Relaxed crystal structures

N2O4 (Im-3), relaxed in r2SCAN+rVV10:
{"group": "Im-3", "cell": {"a": 8.48}, "sites": [["N", "12e", 0.1056, 0, 0.5], ["O", "24g", 0, 0.3709, 0.1596]]}

ErO(NO3) (Aem2), relaxed in r2SCAN+rVV10:
{"group": "Aem2", "cell": {"a": 9.546, "b": 5.355, "c": 5.481}, "sites": [["Er", "4c", 0.117, 0.25, 0], ["N", "4c", 0.3436, 0.25, 0.3684], ["O", "4a", 0, 0, 0.2411], ["O", "4c", 0.4492, 0.25, 0.4831], ["O", "8d", 0.2809, 0.0489, 0.2986]]}

Ga(NO2)(NO3)4 (C2), relaxed in r2SCAN+rVV10:
{"group": "C2", "cell": {"a": 13.038, "b": 5.726, "c": 8.791, "beta": 132.31}, "sites": [["Ga", "2a", 0, -0.0146, 0], ["N", "2b", 0, 0.8546, 0.5], ["N", "4c", 0.1323, 0.7071, 0.9728], ["N", "4c", 0.169, 0.2987, 0.3229], ["O", "2b", 0, 0.0497, 0.5], ["O", "2b", 0, 0.6596, 0.5], ["O", "4c", 0.0478, 0.8709, 0.8418], ["O", "4c", 0.065, 0.3261, 0.2967], ["O", "4c", 0.159, 0.1762, 0.1857], ["O", "4c", 0.1453, 0.7008, 0.1288], ["O", "4c", 0.1898, 0.5804, 0.9424], ["O", "4c", 0.2166, 0.8776, 0.5344]]}

Ga(NO2)(NO3)4 (I-4), relaxed in r2SCAN+rVV10:
{"group": "I-4", "cell": {"a": 9.144, "c": 5.748}, "sites": [["Ga", "2a", 0, 0, 0], ["N", "2d", 0, 0.5, 0.75], ["O", "4f", 0, 0.5, 0.9442], ["N", "8g", 0.1591, 0.1613, 0.2965], ["O", "8g", 0.1682, 0.0356, 0.1781], ["O", "8g", 0.0398, 0.2224, 0.3022], ["O", "8g", 0.271, 0.2025, 0.387]]}

Zr4O5N2 (I4cm), relaxed in r2SCAN+rVV10:
{"group": "I4cm", "cell": {"a": 10.19, "c": 10.067}, "sites": [["Zr", "4a", 0, 0, 0], ["Zr", "4b", 0.5, 0, 0.0345], ["Zr", "8c", 0.229, 0.729, 0.0233], ["Zr", "16d", 0.0296, 0.2443, 0.2509], ["O", "8c", 0.1221, 0.6221, 0.1807], ["O", "16d", 0.1036, 0.1369, 0.6263], ["O", "16d", 0.1168, 0.1497, 0.881], ["N", "8c", 0.1104, 0.6104, 0.8913], ["N", "8c", 0.1364, 0.6364, 0.6125]]}

Zr4O5N2 (Cm), relaxed in r2SCAN+rVV10:
{"group": "Cm", "cell": {"a": 6.67, "b": 7.905, "c": 5.113, "beta": 98.84}, "sites": [["Zr", "2a", 0.265, 0, 0.265], ["Zr", "2a", 0.7541, 0, 0.2437], ["Zr", "4b", 0.0251, 0.2618, 0.6984], ["O", "2a", 0.0131, 0, 0.5436], ["O", "4b", 0.3384, 0.3315, -0.0415], ["O", "2a", 0.4627, 0, -0.0175], ["O", "2a", 0.5387, 0, 0.5084], ["N", "4b", 0.2555, 0.234, 0.4368]]}

Zr4O5N2 (I4cm), no spin, relaxed in r2SCAN+rVV10:
{"group": "I4cm", "cell": {"a": 10.207, "c": 10.228}, "sites": [["Zr", "4a", 0, 0, 0], ["Zr", "4b", 0.5, 0, 0.0214], ["Zr", "8c", 0.2286, 0.7286, 0.0074], ["Zr", "16d", 0.0222, 0.2322, 0.2296], ["O", "8c", 0.1095, 0.6095, 0.1579], ["N", "16d", 0.1117, 0.1402, 0.6114], ["O", "16d", 0.119, 0.1546, 0.8624], ["O", "8c", 0.1076, 0.6076, 0.8779], ["O", "8c", 0.1333, 0.6333, 0.5903]]}
